Relaxed crystal structures

Th4FeC3 (Amm2), relaxed in r2SCAN:
{"group": "Amm2", "cell": {"a": 3.758, "b": 3.843, "c": 21.521}, "sites": [["Th", "2a", 0, 0, 0.072], ["Th", "2a", 0, 0, 0.3087], ["Th", "2b", 0.5, 0, 0.9292], ["Th", "2b", 0.5, 0, 0.6917], ["C", "2a", 0, 0, 0.1913], ["C", "2b", 0.5, 0, 0.809], ["Fe", "2a", 0, 0, 0.4821], ["C", "2b", 0.5, 0, 0.5238]]}

Th4NiBC2 (Amm2), relaxed in r2SCAN:
{"group": "Amm2", "cell": {"a": 3.806, "b": 3.837, "c": 21.538}, "sites": [["Th", "2a", 0, 0, 0.073], ["Th", "2a", 0, 0, 0.308], ["Th", "2b", 0.5, 0, 0.9277], ["Th", "2b", 0.5, 0, 0.6909], ["C", "2a", 0, 0, 0.1926], ["C", "2b", 0.5, 0, 0.8073], ["Ni", "2a", 0, 0, 0.4766], ["B", "2b", 0.5, 0, 0.5254]]}

ThC (C2/m), relaxed in r2SCAN:
{"group": "C2/m", "cell": {"a": 6.742, "b": 11.241, "c": 6.768, "beta": 112.45}, "sites": [["Th", "4i", 0.7608, 0, 0.2397], ["Th", "8j", 0.7701, 0.3285, 0.2572], ["C", "4g", 0, 0.3273, 0], ["C", "4h", 0, 0.182, 0.5], ["C", "4i", 0.5657, 0, 0.4444]]}

ThC (C2/m), relaxed in r2SCAN:
{"group": "C2/m", "cell": {"a": 31.126, "b": 3.785, "c": 3.841, "beta": 92.2}, "sites": [["Th", "4i", 0.0424, 0, 0.1815], ["Th", "4i", 0.208, 0, 0.2389], ["Th", "4i", 0.3753, 0, 0.2918], ["C", "4i", 0.1204, 0, 0.2186], ["C", "4i", 0.295, 0, 0.266], ["C", "4i", 0.4815, 0, 0.3781]]}
